Relaxed structures from a DFT study of Y in place of Hf at the 180° domain wall on (010) in polar orthorhombic (Pca21) Hf0.5Zr0.5O2

They can include metastable forms and reference structures, such as a clean host or a free molecule. Learned potentials proposed many of the starting structures, and made any amorphous part.

The defect with the wall at one place (Hf27O112YZr28, charge -1), relaxed in r2SCAN+rVV10:
168
Lattice="5.0325 5.3034 0 -5.0325 5.3034 0 0.0008 0.0001 35.5588" pbc="T T T"
O -1.279 1.387 0.235
O -3.81 6.565 0.239
O 1.222 6.566 0.239
O -1.279 6.69 0.235
Hf 0.008 2.828 1.173
Zr -2.51 5.123 1.178
Zr 2.522 5.123 1.178
Hf 0.008 8.132 1.174
O 1.873 3.306 2.152
O -0.634 4.593 2.18
O 1.873 8.61 2.152
O -0.634 9.896 2.18
O -0.616 1.943 2.913
O -3.144 5.959 2.938
O 1.888 5.959 2.938
O -0.616 7.246 2.913
Hf 0.04 0.17 3.895
Hf 0.04 5.474 3.895
Zr -2.476 7.78 3.889
Zr 2.557 7.78 3.889
O -1.212 3.879 4.881
O -3.743 4.068 4.879
O 1.289 4.067 4.88
O -1.212 9.182 4.881
O 1.292 1.416 5.279
O -1.209 6.53 5.277
O 3.823 6.531 5.277
O 1.292 6.719 5.279
Hf 0.042 2.823 6.255
Zr -2.474 5.129 6.261
Zr 2.558 5.129 6.261
Hf 0.042 8.126 6.255
O 1.892 3.309 7.22
O -0.612 4.595 7.245
O 1.891 8.612 7.22
O -0.612 9.899 7.245
O -0.625 1.943 7.978
O -3.15 5.959 8.007
O 1.882 5.959 8.007
O -0.625 7.247 7.978
Hf 0.018 0.179 8.977
Hf 0.018 5.482 8.977
Zr -2.5 7.777 8.972
Zr 2.533 7.777 8.972
O 1.236 3.917 9.92
O -1.265 4.039 9.923
O 3.768 4.039 9.923
O 1.236 9.221 9.92
O 1.266 1.384 10.352
O -1.235 6.573 10.355
O 3.798 6.573 10.355
O 1.266 6.687 10.352
Hf -0.014 2.831 11.317
Zr -2.529 5.125 11.323
Zr 2.504 5.125 11.323
Hf -0.014 8.134 11.316
O -1.876 3.308 12.271
O 0.632 4.596 12.3
O -1.876 8.611 12.27
O 0.63 9.901 12.298
O 0.625 1.941 13.028
O 0.627 7.244 13.027
O -1.878 5.966 13.053
O 3.155 5.965 13.053
Hf -0.033 0.17 14.038
Hf -0.033 5.474 14.038
Zr -2.549 7.786 14.033
Zr 2.484 7.784 14.034
O 1.212 3.875 15.008
O -1.29 4.078 15.004
O 3.742 4.077 15.003
O 1.212 9.177 15.002
O -1.273 1.425 15.395
O -3.803 6.527 15.388
O 1.23 6.524 15.389
O -1.273 6.729 15.391
Hf -0.027 2.821 16.403
Zr -2.545 5.136 16.411
Zr 2.49 5.134 16.415
Hf -0.026 8.124 16.404
O -1.848 3.326 17.363
O 0.66 4.578 17.4
O -1.846 8.627 17.366
O 0.65 9.892 17.377
O 0.671 1.921 18.076
O -1.827 5.985 18.103
O 3.201 5.976 18.112
O 0.68 7.218 18.07
Hf -0.006 0.161 19.124
Hf -0.013 5.479 19.124
Zr -2.533 7.791 19.12
Zr 2.513 7.787 19.116
O 1.237 9.176 20.019
O 1.232 3.882 20.093
O -1.269 4.078 20.081
O 3.763 4.072 20.091
O -3.78 6.534 20.45
O -1.253 1.421 20.482
O 1.242 6.548 20.474
O -1.26 6.736 20.467
Hf -0.012 2.832 21.495
Zr -2.522 5.13 21.492
Zr 2.49 5.14 21.5
Hf -0.006 8.142 21.479
O -4.304 4.563 22.353
O -1.819 3.337 22.476
O 0.634 4.632 22.454
O -1.798 8.683 22.5
O 0.737 2.011 23.148
O -1.857 5.985 23.228
O 3.047 6.031 23.199
O 0.605 7.283 23.227
Y -0.027 0.136 24.193
Hf -0.022 5.476 24.207
Zr -2.53 7.789 24.229
Zr 2.482 7.788 24.219
O 1.205 3.905 25.194
O -1.276 4.079 25.215
O 3.705 3.998 25.296
O 1.258 9.122 25.304
O -1.326 1.455 25.647
O 1.208 6.51 25.597
O -1.264 6.691 25.605
O -3.766 6.616 25.687
Hf -0.024 2.817 26.573
Zr -2.55 5.136 26.59
Zr 2.481 5.134 26.588
Hf -0.042 8.104 26.595
O -1.834 3.348 27.621
O 0.662 4.572 27.621
O -1.847 8.632 27.639
O 0.647 9.882 27.63
O 0.621 1.939 28.339
O -1.861 5.978 28.343
O 3.162 5.973 28.348
O 0.652 7.223 28.317
Hf -0.05 0.168 29.303
Hf -0.044 5.467 29.302
Zr -2.571 7.782 29.304
Zr 2.479 7.785 29.292
O 1.211 3.876 30.326
O -1.286 4.077 30.327
O 3.744 4.078 30.331
O 1.215 9.174 30.321
O -1.311 1.426 30.712
O -3.843 6.519 30.716
O 1.19 6.521 30.708
O -1.308 6.725 30.708
Hf -0.049 2.819 31.673
Zr -2.566 5.13 31.675
Zr 2.466 5.134 31.676
Hf -0.048 8.122 31.669
O -1.891 3.312 32.664
O 3.14 3.311 32.663
O 0.613 4.587 32.69
O 0.614 9.889 32.689
O 0.615 1.943 33.419
O -1.891 5.956 33.446
O 3.142 5.956 33.447
O 0.617 7.246 33.416
Hf -0.027 0.176 34.393
Hf -0.028 5.481 34.393
Zr -2.542 7.774 34.385
Zr 2.49 7.773 34.386
O -1.248 3.92 35.362
O -3.779 4.032 35.365
O 1.253 4.032 35.365
O -1.248 9.224 35.362

The defect with the wall at one place (Hf27O112YZr28, charge -1), relaxed in r2SCAN+rVV10:
168
Lattice="5.0325 5.3034 0 -5.0325 5.3034 0 0.0008 0.0001 35.5588" pbc="T T T"
O -1.202 1.382 0.202
O -3.734 6.572 0.205
O 1.298 6.572 0.205
O -1.202 6.686 0.201
Hf 0.078 2.829 1.167
Zr -2.441 5.124 1.173
Zr 2.592 5.124 1.173
Hf 0.078 8.133 1.167
O -3.093 3.306 2.12
O 1.94 3.307 2.12
O -0.568 4.595 2.149
O -0.566 9.9 2.148
O -0.561 1.94 2.878
O -3.092 5.964 2.903
O 1.941 5.965 2.903
O -0.563 7.243 2.877
Hf 0.096 0.169 3.889
Hf 0.096 5.473 3.888
Zr -2.42 7.783 3.884
Zr 2.613 7.785 3.884
O -1.148 3.874 4.859
O -3.678 4.076 4.853
O 1.353 4.077 4.854
O -1.149 9.176 4.851
O 1.336 1.423 5.245
O -1.166 6.523 5.239
O 3.866 6.526 5.238
O 1.336 6.728 5.241
Hf 0.09 2.82 6.254
Zr -2.426 5.133 6.265
Zr 2.609 5.135 6.261
Hf 0.09 8.123 6.254
O -3.122 3.322 7.215
O 1.912 3.325 7.213
O -0.596 4.577 7.25
O -0.585 9.892 7.227
O -0.607 1.921 7.927
O -0.615 7.218 7.921
O -3.137 5.975 7.962
O 1.891 5.984 7.953
Hf 0.07 0.16 8.975
Hf 0.077 5.478 8.974
Zr -2.45 7.786 8.966
Zr 2.596 7.79 8.971
O -1.169 3.881 9.943
O -3.699 4.071 9.941
O 1.332 4.077 9.93
O -1.174 9.176 9.869
O 1.315 1.419 10.332
O -1.179 6.547 10.323
O 3.843 6.532 10.3
O 1.323 6.734 10.318
Hf 0.075 2.831 11.346
Zr -2.427 5.139 11.349
Zr 2.585 5.129 11.342
Hf 0.069 8.141 11.329
O -0.666 9.865 12.203
O 1.881 3.336 12.326
O -0.571 4.631 12.303
O -3.172 3.379 12.35
O -0.676 2.01 12.997
O -2.985 6.03 13.049
O 1.919 5.984 13.077
O -0.542 7.282 13.077
Y 0.088 0.136 14.043
Hf 0.084 5.475 14.057
Zr -2.419 7.787 14.069
Zr 2.591 7.789 14.079
O -1.143 3.905 15.043
O -3.643 3.997 15.146
O 1.339 4.078 15.064
O -1.196 9.122 15.153
O -1.146 6.509 15.447
O -1.204 1.312 15.537
O 1.326 6.69 15.455
O -3.644 6.758 15.497
Hf 0.086 2.817 16.423
Zr -2.419 5.133 16.438
Zr 2.612 5.135 16.439
Hf 0.103 8.103 16.445
O -3.123 3.327 17.489
O 1.897 3.347 17.471
O -0.6 4.572 17.47
O -0.585 9.882 17.48
O -0.558 1.939 18.189
O -3.099 5.972 18.198
O 1.924 5.977 18.192
O -0.589 7.223 18.167
Zr -2.416 7.785 19.142
Hf 0.113 0.168 19.152
Hf 0.107 5.466 19.151
Zr 2.634 7.781 19.154
O -1.148 3.875 20.175
O -3.681 4.077 20.181
O 1.35 4.077 20.177
O -1.151 9.173 20.171
O -1.127 1.215 20.566
O -1.127 6.521 20.558
O -3.658 6.729 20.562
O 1.371 6.725 20.558
Hf 0.113 2.818 21.523
Zr -2.403 5.134 21.526
Zr 2.629 5.13 21.526
Hf 0.111 8.121 21.518
O -3.076 3.31 22.513
O 1.955 3.311 22.514
O -0.549 4.587 22.539
O -0.55 9.888 22.539
O -0.551 1.943 23.269
O -3.079 5.955 23.297
O 1.955 5.955 23.296
O -0.553 7.245 23.266
Hf 0.091 0.176 24.243
Hf 0.091 5.48 24.243
Zr -2.427 7.773 24.237
Zr 2.605 7.774 24.236
O 1.311 3.919 25.211
O -1.189 4.032 25.215
O 1.311 9.223 25.211
O -1.189 9.334 25.215
O -1.159 1.261 25.647
O -1.159 6.565 25.647
O -3.691 6.689 25.644
O 1.341 6.689 25.643
Hf 0.055 2.827 26.582
Zr -2.459 5.122 26.587
Zr 2.573 5.122 26.586
Hf 0.056 8.131 26.582
O -1.81 3.305 27.56
O -4.335 4.592 27.589
O 0.697 4.592 27.588
O -1.81 8.609 27.56
O 0.679 1.942 28.322
O -1.825 5.958 28.346
O 3.208 5.958 28.347
O 0.68 7.245 28.322
Hf 0.023 0.169 29.304
Hf 0.023 5.473 29.304
Zr -2.493 7.779 29.297
Zr 2.539 7.779 29.298
O 1.276 3.878 30.29
O -1.226 4.066 30.288
O 3.807 4.066 30.288
O 1.276 9.181 30.29
O -1.228 1.415 30.688
O -3.759 6.529 30.686
O 1.273 6.529 30.686
O -1.228 6.718 30.688
Hf 0.021 2.822 31.664
Zr -2.495 5.128 31.67
Zr 2.538 5.127 31.67
Hf 0.021 8.125 31.664
O -1.828 3.307 32.629
O -1.828 8.611 32.629
O -4.356 4.594 32.653
O 0.676 4.594 32.654
O 0.688 1.942 33.387
O -1.818 5.958 33.415
O 3.214 5.958 33.415
O 0.688 7.245 33.387
Hf 0.046 0.177 34.386
Hf 0.046 5.481 34.386
Zr -2.469 7.775 34.381
Zr 2.564 7.776 34.381
O -1.172 3.916 35.329
O -3.703 4.038 35.331
O 1.329 4.038 35.332
O -1.172 9.219 35.328

The defect with the wall at one place (Hf27O112YZr28, charge -1), relaxed in r2SCAN+rVV10:
168
Lattice="5.0325 5.3034 0 -5.0325 5.3034 0 0.0008 0.0001 35.5588" pbc="T T T"
O -1.268 1.383 0.221
O -3.799 6.566 0.224
O 1.233 6.566 0.224
O -1.268 6.687 0.221
Hf 0.016 2.828 1.172
Zr -2.502 5.122 1.177
Zr 2.531 5.122 1.177
Hf 0.016 8.131 1.172
O 1.884 3.303 2.136
O 1.884 8.607 2.136
O -0.623 4.594 2.164
O -0.623 9.898 2.164
O -0.611 1.94 2.898
O -3.139 5.96 2.924
O 1.893 5.96 2.924
O -0.611 7.244 2.899
Hf 0.045 0.169 3.894
Hf 0.045 5.472 3.893
Zr -2.471 7.78 3.888
Zr 2.562 7.78 3.888
O -1.202 3.878 4.865
O -3.733 4.067 4.863
O 1.299 4.066 4.863
O -1.202 9.182 4.865
O 1.293 1.414 5.264
O -1.209 6.531 5.263
O 3.824 6.532 5.263
O 1.293 6.717 5.264
Hf 0.048 2.823 6.253
Zr -2.468 5.127 6.261
Zr 2.564 5.127 6.261
Hf 0.049 8.126 6.253
O -3.133 3.305 7.204
O 1.899 3.306 7.205
O -0.605 4.597 7.23
O -0.605 9.901 7.229
O -0.623 1.941 7.965
O -3.149 5.96 7.992
O 1.884 5.96 7.991
O -0.623 7.245 7.963
Hf 0.02 0.178 8.975
Hf 0.021 5.481 8.975
Zr -2.497 7.778 8.971
Zr 2.536 7.777 8.971
O 1.236 3.916 9.907
O -1.264 4.041 9.908
O 3.767 4.04 9.907
O 1.237 9.217 9.901
O 1.266 1.383 10.337
O -1.235 6.574 10.34
O 3.798 6.574 10.344
O 1.267 6.684 10.337
Hf -0.011 2.831 11.315
Zr -2.527 5.125 11.322
Zr 2.508 5.122 11.325
Hf -0.011 8.134 11.314
O -1.876 3.305 12.251
O 0.633 4.596 12.29
O -1.875 8.606 12.254
O 0.624 9.91 12.269
O 0.63 1.94 13.017
O -1.865 5.965 13.041
O 3.162 5.956 13.05
O 0.639 7.237 13.01
Hf -0.014 0.165 14.04
Hf -0.022 5.483 14.039
Zr -2.54 7.785 14.036
Zr 2.506 7.782 14.031
O 1.236 9.184 14.926
O 1.23 3.889 14.999
O -1.271 4.068 14.988
O 3.761 4.062 14.998
O -1.256 1.413 15.4
O -3.783 6.538 15.369
O 1.239 6.552 15.391
O -1.263 6.728 15.385
Hf -0.014 2.831 16.404
Zr -2.524 5.126 16.403
Zr 2.488 5.137 16.41
Hf -0.008 8.141 16.389
O -4.308 4.563 17.262
O -1.825 3.333 17.385
O 0.627 4.633 17.362
O -1.804 8.68 17.407
O 0.73 2.014 18.062
O -1.864 5.981 18.141
O 3.04 6.026 18.114
O 0.599 7.284 18.14
Y -0.027 0.137 19.104
Hf -0.024 5.476 19.118
Zr -2.532 7.788 19.139
Zr 2.481 7.787 19.131
O 1.206 3.905 20.104
O -1.276 4.077 20.125
O 3.705 3.996 20.206
O 1.258 9.123 20.214
O 1.208 6.509 20.508
O -1.263 6.691 20.515
O -1.326 1.455 20.558
O -3.766 6.614 20.597
Hf -0.023 2.816 21.484
Zr -2.549 5.135 21.5
Zr 2.483 5.134 21.498
Hf -0.04 8.103 21.505
O -1.829 3.349 22.534
O 0.668 4.569 22.534
O 0.654 9.879 22.544
O -1.839 8.633 22.553
O 0.624 1.936 23.247
O 0.655 7.22 23.226
O -1.857 5.978 23.251
O 3.165 5.973 23.256
Hf -0.051 0.165 24.213
Hf -0.045 5.465 24.211
Zr -2.571 7.782 24.213
Zr 2.478 7.786 24.201
O 1.213 3.868 25.244
O -1.285 4.082 25.246
O 1.215 9.166 25.24
O 3.745 4.083 25.252
O -1.311 1.434 25.618
O -3.843 6.509 25.623
O 1.19 6.511 25.614
O -1.308 6.733 25.614
Hf -0.045 2.812 26.587
Zr -2.562 5.133 26.591
Zr 2.47 5.138 26.592
Hf -0.043 8.115 26.584
O -1.855 3.328 27.603
O 0.651 4.564 27.63
O -1.856 8.631 27.602
O 0.651 9.866 27.629
O 0.64 1.921 28.309
O -1.865 5.974 28.334
O 3.169 5.974 28.335
O 0.642 7.223 28.306
Hf -0.046 0.163 29.304
Hf -0.047 5.467 29.304
Zr -2.564 7.782 29.296
Zr 2.469 7.782 29.297
O 1.209 3.868 30.314
O -1.293 4.074 30.311
O 3.74 4.074 30.312
O 1.209 9.171 30.314
O -1.305 1.421 30.698
O -3.837 6.52 30.697
O 1.196 6.52 30.696
O -1.305 6.725 30.698
Hf -0.048 2.817 31.671
Zr -2.565 5.129 31.676
Zr 2.467 5.129 31.676
Hf -0.049 8.121 31.671
O -1.891 3.309 32.65
O 3.141 3.309 32.65
O 0.613 4.588 32.675
O 0.613 9.891 32.675
O 0.623 1.94 33.404
O -1.884 5.955 33.432
O 3.149 5.955 33.432
O 0.623 7.244 33.404
Hf -0.02 0.175 34.392
Hf -0.02 5.479 34.392
Zr -2.534 7.773 34.386
Zr 2.499 7.773 34.386
O -1.238 3.917 35.347
O -3.769 4.033 35.35
O 1.263 4.033 35.35
O -1.238 9.22 35.347

The defect with the wall at one place (Hf27O112YZr28, charge -1), relaxed in r2SCAN+rVV10:
168
Lattice="5.0325 5.3034 0 -5.0325 5.3034 0 0.0008 0.0001 35.5588" pbc="T T T"
O -1.265 1.384 0.22
O -3.797 6.568 0.224
O 1.236 6.568 0.224
O -1.265 6.687 0.22
Hf 0.02 2.828 1.172
Zr -2.498 5.123 1.177
Zr 2.534 5.123 1.177
Hf 0.02 8.132 1.172
O 1.884 3.306 2.139
O 1.884 8.61 2.139
O -0.622 4.593 2.168
O -0.623 9.896 2.168
O -0.608 1.939 2.896
O -3.136 5.962 2.921
O 1.896 5.962 2.921
O -0.608 7.242 2.896
Hf 0.054 0.168 3.893
Hf 0.054 5.471 3.893
Zr -2.462 7.782 3.888
Zr 2.571 7.782 3.888
O -1.192 3.871 4.874
O -3.724 4.074 4.873
O 1.309 4.074 4.873
O -1.192 9.175 4.874
O 1.302 1.423 5.26
O -1.2 6.523 5.258
O 3.833 6.523 5.258
O 1.302 6.727 5.26
Hf 0.054 2.818 6.258
Zr -2.462 5.132 6.266
Zr 2.571 5.132 6.266
Hf 0.054 8.121 6.259
O 1.876 3.324 7.234
O 1.877 8.626 7.233
O -0.628 4.577 7.259
O -0.629 9.88 7.26
O -0.636 1.92 7.944
O -0.635 7.223 7.945
O -3.163 5.982 7.969
O 1.87 5.981 7.97
Hf 0.053 0.166 8.976
Hf 0.054 5.467 8.977
Zr -2.462 7.787 8.973
Zr 2.57 7.787 8.973
O -1.183 3.869 9.943
O -3.717 4.078 9.938
O 1.318 4.078 9.944
O -1.185 9.173 9.947
O 1.3 1.422 10.329
O -1.2 6.526 10.329
O 3.831 6.526 10.331
O 1.3 6.721 10.33
Hf 0.061 2.823 11.344
Zr -2.455 5.127 11.349
Hf 0.064 8.126 11.342
Zr 2.579 5.127 11.352
O -3.111 3.295 12.262
O 1.906 3.309 12.284
O -0.596 4.597 12.312
O -0.595 9.899 12.312
O -0.616 1.934 13.04
O -0.619 7.238 13.037
O -3.145 5.966 13.058
O 1.885 5.96 13.073
Hf 0.033 0.173 14.071
Hf 0.024 5.484 14.067
Zr -2.491 7.779 14.058
Zr 2.547 7.775 14.05
O 1.256 9.211 14.914
O 1.247 3.923 14.992
O -1.255 4.036 14.987
O 3.777 4.03 14.993
O 1.274 1.39 15.405
O -1.235 6.58 15.42
O 3.803 6.573 15.437
O 1.269 6.695 15.426
Hf -0.003 2.836 16.406
Zr -2.51 5.109 16.407
Zr 2.496 5.128 16.413
Hf -0.003 8.149 16.389
O -4.346 4.592 17.23
O 0.593 4.651 17.342
O -1.86 3.312 17.365
O -1.84 8.66 17.386
O 0.689 2.04 18.098
O 2.998 6.003 18.144
O -1.903 5.964 18.165
O 0.562 7.305 18.164
Y -0.032 0.139 19.106
Hf -0.032 5.481 19.121
Zr -2.542 7.785 19.145
Zr 2.473 7.779 19.139
O 1.202 3.915 20.104
O -1.28 4.07 20.12
O 3.701 3.99 20.202
O 1.255 9.127 20.213
O 1.203 6.515 20.515
O -1.268 6.685 20.523
O -1.329 1.449 20.566
O -3.77 6.619 20.605
Hf -0.027 2.819 21.485
Zr -2.552 5.135 21.5
Zr 2.48 5.133 21.498
Hf -0.044 8.103 21.505
O -1.836 3.349 22.532
O 0.661 4.572 22.533
O -1.848 8.632 22.55
O 0.645 9.881 22.542
O 0.647 7.224 23.229
O 0.616 1.94 23.25
O -1.865 5.977 23.254
O 3.157 5.971 23.26
Hf -0.055 0.167 24.213
Hf -0.049 5.466 24.212
Zr -2.575 7.782 24.214
Zr 2.474 7.786 24.203
O 1.21 3.87 25.244
O -1.288 4.083 25.246
O 1.213 9.168 25.239
O 3.743 4.083 25.25
O -1.314 1.435 25.62
O -3.846 6.511 25.624
O 1.187 6.513 25.615
O -1.311 6.734 25.616
Hf -0.047 2.813 26.588
Zr -2.564 5.135 26.591
Zr 2.468 5.139 26.592
Hf -0.045 8.117 26.584
O -1.857 3.33 27.603
O 0.649 4.565 27.63
O -1.857 8.632 27.603
O 0.65 9.868 27.63
O 0.638 1.922 28.309
O -1.866 5.975 28.334
O 3.167 5.975 28.335
O 0.64 7.225 28.306
Hf -0.047 0.164 29.305
Hf -0.048 5.468 29.305
Zr -2.564 7.783 29.296
Zr 2.468 7.783 29.297
O 1.209 3.869 30.314
O -1.293 4.075 30.312
O 3.74 4.075 30.312
O 1.209 9.172 30.314
O -1.305 1.423 30.698
O -3.837 6.52 30.697
O 1.196 6.521 30.696
O -1.305 6.727 30.697
Hf -0.048 2.818 31.671
Zr -2.565 5.131 31.676
Zr 2.468 5.13 31.676
Hf -0.048 8.122 31.671
O -1.889 3.311 32.65
O 0.615 4.589 32.675
O -1.889 8.614 32.65
O 0.615 9.892 32.675
O 0.626 1.941 33.403
O -1.881 5.957 33.432
O 3.152 5.957 33.432
O 0.626 7.245 33.403
Hf -0.017 0.176 34.392
Hf -0.017 5.48 34.392
Zr -2.531 7.774 34.386
Zr 2.502 7.774 34.386
O -1.234 3.917 35.348
O -1.234 9.221 35.348
O -3.765 4.035 35.351
O 1.267 4.035 35.351

The defect with the wall at one place (Hf27O112YZr28, charge -1), relaxed in r2SCAN+rVV10:
168
Lattice="5.0325 5.3034 0 -5.0325 5.3034 0 0.0008 0.0001 35.5588" pbc="T T T"
O -1.21 1.384 0.216
O -3.742 6.568 0.22
O 1.291 6.568 0.22
O -1.21 6.687 0.216
Hf 0.074 2.828 1.167
Zr -2.444 5.123 1.173
Zr 2.588 5.123 1.173
Hf 0.074 8.132 1.167
O -3.095 3.307 2.135
O 1.937 3.307 2.135
O -0.57 4.593 2.163
O -0.57 9.896 2.163
O -0.557 1.94 2.892
O -3.085 5.962 2.917
O 1.948 5.962 2.917
O -0.557 7.244 2.892
Hf 0.103 0.169 3.888
Hf 0.103 5.472 3.888
Zr -2.412 7.782 3.883
Zr 2.62 7.782 3.883
O -1.145 3.872 4.87
O -3.676 4.075 4.868
O 1.356 4.075 4.869
O -1.145 9.176 4.869
O -1.152 1.219 5.253
O 1.349 1.425 5.255
O -1.152 6.522 5.253
O 1.349 6.729 5.254
Hf 0.1 2.818 6.253
Zr -2.416 5.134 6.261
Zr 2.617 5.134 6.261
Hf 0.1 8.122 6.253
O -3.114 3.326 7.23
O 1.919 3.327 7.231
O -0.588 4.575 7.257
O -0.586 9.88 7.255
O -0.593 1.92 7.937
O -0.594 7.223 7.936
O -3.122 5.983 7.964
O 1.911 5.983 7.963
Hf 0.097 0.164 8.971
Hf 0.097 5.469 8.971
Zr -2.419 7.788 8.967
Zr 2.615 7.79 8.966
O -1.143 3.866 9.95
O -3.673 4.085 9.944
O 1.359 4.086 9.945
O -1.143 9.168 9.943
O 1.341 1.429 10.324
O -1.161 6.519 10.319
O 3.872 6.522 10.318
O 1.341 6.735 10.321
Hf 0.099 2.82 11.341
Zr 2.617 5.136 11.348
Hf 0.098 8.124 11.34
Zr -2.418 5.135 11.351
O -3.114 3.323 12.302
O 1.92 3.324 12.299
O -0.589 4.578 12.337
O -0.578 9.893 12.314
O -0.6 1.92 13.013
O -3.131 5.976 13.048
O 1.898 5.985 13.04
O -0.61 7.217 13.006
Hf 0.077 0.161 14.062
Hf 0.084 5.48 14.06
Zr -2.443 7.784 14.052
Zr 2.603 7.79 14.057
O -1.167 9.18 14.949
O -1.161 3.886 15.025
O -3.69 4.066 15.021
O 1.34 4.072 15.007
O 1.326 1.411 15.423
O 3.854 6.541 15.39
O -1.169 6.553 15.412
O 1.333 6.728 15.406
Hf 0.09 2.835 16.427
Zr -2.412 5.135 16.432
Zr 2.599 5.123 16.419
Hf 0.083 8.145 16.413
O -0.626 9.888 17.264
O 1.926 3.318 17.381
O -3.138 3.368 17.419
O -0.533 4.646 17.367
O -0.636 2.032 18.104
O -2.941 6.016 18.157
O 1.943 5.965 18.172
O -0.512 7.301 18.18
Y 0.108 0.138 19.122
Hf 0.069 5.487 19.144
Zr -2.423 7.794 19.158
Zr 2.591 7.754 19.157
O 1.293 3.938 20.097
O -1.19 4.044 20.114
O 1.361 9.141 20.217
O -1.226 9.271 20.189
O 1.313 6.634 20.544
O -1.208 1.327 20.615
O -1.159 6.56 20.553
O -3.648 6.733 20.598
Hf 0.054 2.826 21.482
Zr -2.461 5.121 21.501
Zr 2.573 5.126 21.5
Hf 0.051 8.107 21.505
O -1.781 3.335 22.518
O -4.333 4.592 22.525
O 0.716 4.586 22.518
O -1.79 8.622 22.532
O 0.673 1.947 23.256
O -1.813 5.964 23.273
O 3.203 5.957 23.286
O 0.697 7.239 23.251
Hf 0.014 0.17 24.214
Hf 0.021 5.469 24.214
Zr -2.504 7.778 24.212
Zr 2.543 7.781 24.209
O 1.28 3.874 25.238
O -1.218 4.075 25.241
O 3.813 4.075 25.245
O 1.282 9.174 25.234
O -1.242 1.429 25.626
O -3.775 6.516 25.623
O 1.259 6.518 25.622
O -1.24 6.729 25.62
Hf 0.023 2.815 26.585
Zr -2.495 5.134 26.588
Zr 2.538 5.135 26.589
Hf 0.024 8.117 26.581
O -1.792 3.328 27.599
O -4.319 4.566 27.625
O 0.714 4.566 27.626
O -1.793 8.63 27.598
O 0.701 1.923 28.309
O -1.805 5.973 28.334
O 3.229 5.973 28.335
O 0.701 7.227 28.308
Hf 0.016 0.164 29.302
Hf 0.016 5.468 29.302
Zr -2.501 7.782 29.294
Zr 2.531 7.782 29.294
O 1.271 3.869 30.31
O -1.23 4.074 30.308
O 3.802 4.074 30.308
O 1.271 9.173 30.311
O -1.243 1.421 30.695
O -3.774 6.521 30.694
O 1.258 6.521 30.694
O -1.243 6.725 30.695
Hf 0.013 2.818 31.667
Zr -2.504 5.129 31.672
Zr 2.529 5.129 31.672
Hf 0.013 8.122 31.667
O -1.831 3.309 32.646
O -1.831 8.613 32.646
O 0.673 4.589 32.671
O 0.673 9.892 32.672
O 0.683 1.941 33.4
O -1.825 5.956 33.429
O 3.208 5.956 33.429
O 0.682 7.245 33.401
Hf 0.039 0.176 34.388
Hf 0.039 5.48 34.388
Zr -2.475 7.774 34.383
Zr 2.557 7.774 34.383
O -1.179 3.917 35.344
O -3.711 4.035 35.347
O 1.322 4.035 35.347
O -1.179 9.221 35.344
